Relaxed point defects in Ti2Pd5 (C2/c)

Each is one defect in a periodic cell, named by the atoms that it adds and removes. Nearby atoms may have rearranged, and its site needn't be the most stable one. Unless it was free, the lattice is the bulk crystal's, which may come from another functional.

One interstitial C atom (CPd40Ti16), relaxed in r2SCAN with the lattice free:
57
Lattice="-0.9149 -9.3961 -1.0485 -1.8783 -13.3581 5.6945 -9.5134 26.2346 -4.3601" pbc="T T T"
Ti -9.36 18.106 -4.52
Ti -8.775 22.789 -4.029
Pd -8.38 11.454 -3.683
Pd -8.021 16.144 -3.173
Pd -10.112 20.765 -3.065
Pd -9.792 9.068 -2.938
Pd -7.2 4.852 -2.789
Pd -9.398 13.74 -2.485
Ti -4.513 4.922 -2.363
Pd -6.743 9.542 -2.269
Ti -4.085 9.601 -1.865
Pd -8.141 7.156 -1.57
Ti -10.182 11.374 -1.642
Pd -3.722 -1.678 -1.526
Pd -5.909 2.743 -1.535
Ti -9.739 16.017 -1.198
Pd -3.237 3.036 -1.034
Pd -5.47 7.418 -1.035
Pd -7.666 11.866 -1.025
Pd -9.417 4.772 -0.857
Pd -11.583 9.208 -0.857
Ti -7.301 0.568 -0.718
Pd -4.643 0.618 -0.309
Pd -8.891 9.483 -0.309
Ti -6.881 5.246 -0.209
Pd -2 -3.545 -0.131
Pd -8.138 -1.833 0.052
C -1.571 -7.043 0.232
Pd -4.183 5.31 0.225
Pd -1.806 0.947 0.293
Pd -10.265 7.128 0.364
Ti -5.485 -1.784 0.471
Pd -1.207 -10.412 0.615
Pd -3.36 -5.961 0.614
Pd -7.678 2.881 0.59
Pd -9.876 11.806 0.914
Ti -4.977 2.931 1.003
Pd -2.998 -1.325 1.151
Pd -6.891 -3.964 1.283
Pd -9.059 0.498 1.282
Ti -2.587 -12.601 1.426
Pd -4.643 -8.38 1.356
Pd -4.216 -3.689 1.827
Pd -6.389 0.768 1.826
Pd -8.66 5.174 1.795
Ti -2.035 -7.912 2.026
Ti -8.277 -6.13 2.114
Pd -3.408 -14.969 2.275
Pd -5.577 -6.057 2.53
Pd -2.947 -10.283 2.737
Ti -7.792 -1.413 2.653
Pd -5.141 -1.365 3.059
Pd -4.381 -12.646 3.381
Pd -1.687 -12.386 3.976
Pd -3.88 -7.934 3.983
Ti -3.418 -19.231 4.249
Ti -3.051 -14.57 4.808

One interstitial B atom (BPd40Ti16), relaxed in r2SCAN with the lattice free:
57
Lattice="-0.003 9.3922 -0.0275 0.6486 -14.069 -7.1548 -12.0155 -28.1519 -7.0986" pbc="T T T"
Ti -10.327 -36.655 -13.513
Ti -10.316 -31.944 -13.515
Pd -11.518 -34.253 -12.456
Pd -11.512 -29.573 -12.472
Pd -8.894 -33.722 -11.954
Pd -8.883 -29.029 -11.976
Pd -10.041 -31.434 -10.968
Pd -10.05 -26.73 -10.993
Pd -7.054 -27.31 -10.387
Pd -6.993 -22.605 -10.396
Ti -4.346 -22.04 -9.953
Ti -10.585 -29.097 -9.917
Ti -10.653 -24.417 -9.925
Ti -4.511 -17.447 -9.947
Pd -8.159 -24.995 -9.395
Pd -8.155 -20.32 -9.409
Pd -11.853 -31.524 -8.87
Pd -11.851 -26.838 -8.871
Pd -5.52 -24.491 -8.896
Pd -5.534 -19.779 -8.903
Pd -9.214 -27.349 -8.381
Pd -9.218 -22.656 -8.399
Pd -2.871 -20.326 -8.396
Pd -2.848 -15.572 -8.359
Ti -6.734 -22.089 -7.852
Ti -6.755 -17.372 -7.852
Pd -4.07 -13.217 -7.457
Pd -10.354 -24.96 -7.395
Pd -10.358 -20.26 -7.405
Pd -4.035 -17.911 -7.434
Pd -7.338 -19.705 -6.805
Pd -7.332 -15.015 -6.814
Pd -1.023 -12.683 -6.822
Pd -0.991 -7.97 -6.85
Ti -4.668 -15.541 -6.36
Ti -4.68 -10.831 -6.44
Pd -2.139 -10.257 -5.853
Pd -8.491 -17.311 -5.811
Pd -8.499 -12.609 -5.842
Pd -2.149 -5.587 -5.822
Pd -5.859 -8.409 -5.368
Pd -5.866 -13.142 -5.334
Pd -3.223 -12.638 -4.884
Pd -3.213 -7.908 -4.86
Ti -7.044 -15.544 -4.267
Ti -7.085 -10.85 -4.304
Ti -0.685 -8.468 -4.326
Ti -0.66 -3.831 -4.33
Pd -4.413 -10.255 -3.906
Pd -4.377 -5.629 -3.854
Pd -1.233 -1.429 -3.27
Pd -1.285 -6.186 -3.229
B -3.13 -2.213 -3.118
Pd -2.473 -3.961 -2.27
Pd -2.478 0.825 -2.303
Ti -0.971 -0.95 -0.672
Ti -1.002 3.691 -0.686

One Ti vacancy (Pd40Ti15), relaxed in r2SCAN:
55
Lattice="-5.6474 -2.3452 -7.1635 6.2925 -7.0357 -0.0124 -6.2925 -11.7262 0.0124" pbc="T T T"
Pd -7.307 -14.969 -6.855
Pd -0.986 -12.606 -6.877
Pd -1.047 -7.882 -6.892
Pd -7.276 -10.284 -6.845
Ti -4.63 -15.505 -6.438
Ti -4.623 -10.802 -6.432
Ti -4.635 -6.102 -6.437
Pd -2.136 -14.902 -5.862
Pd -8.499 -12.562 -5.863
Pd -2.129 -10.226 -5.895
Pd -2.173 -5.522 -5.865
Pd -5.829 -17.749 -5.393
Pd -5.853 -13.11 -5.366
Pd 0.499 -10.772 -5.35
Pd -5.797 -8.4 -5.363
Pd -3.195 -17.257 -4.903
Pd -3.195 -12.568 -4.874
Pd -3.169 -7.884 -4.871
Pd -3.145 -3.158 -4.842
Ti -0.654 -8.466 -4.413
Ti -7.006 -15.535 -4.298
Ti -0.671 -13.116 -4.34
Ti -6.982 -10.828 -4.301
Pd 1.891 -7.945 -3.997
Pd -4.357 -14.983 -3.894
Pd -4.331 -10.274 -3.887
Pd -4.305 -5.599 -3.867
Pd -1.289 -15.532 -3.271
Pd -1.317 -10.812 -3.277
Pd -1.309 -6.176 -3.275
Pd -7.619 -13.172 -3.238
Ti -4.94 -12.666 -2.821
Ti 1.355 -10.293 -2.835
Ti -4.949 -7.972 -2.797
Ti 1.34 -5.647 -2.848
Pd -2.486 -17.894 -2.307
Pd -2.455 -13.237 -2.306
Pd -2.467 -8.543 -2.291
Pd -2.475 -3.901 -2.268
Pd 0.159 -12.677 -1.793
Pd -6.132 -10.446 -1.767
Pd 0.168 -8.024 -1.806
Pd 0.151 -3.293 -1.793
Pd -3.519 -15.546 -1.286
Pd -3.47 -10.891 -1.317
Pd 2.806 -8.529 -1.337
Pd -3.527 -6.259 -1.234
Ti -1.025 -14.965 -0.754
Ti -1.039 -10.305 -0.724
Ti 5.338 -7.891 -0.69
Ti -1.023 -5.62 -0.734
Pd -4.652 -13.127 -0.254
Pd 1.635 -10.826 -0.3
Pd -4.704 -8.597 -0.293
Pd 1.642 -6.138 -0.311
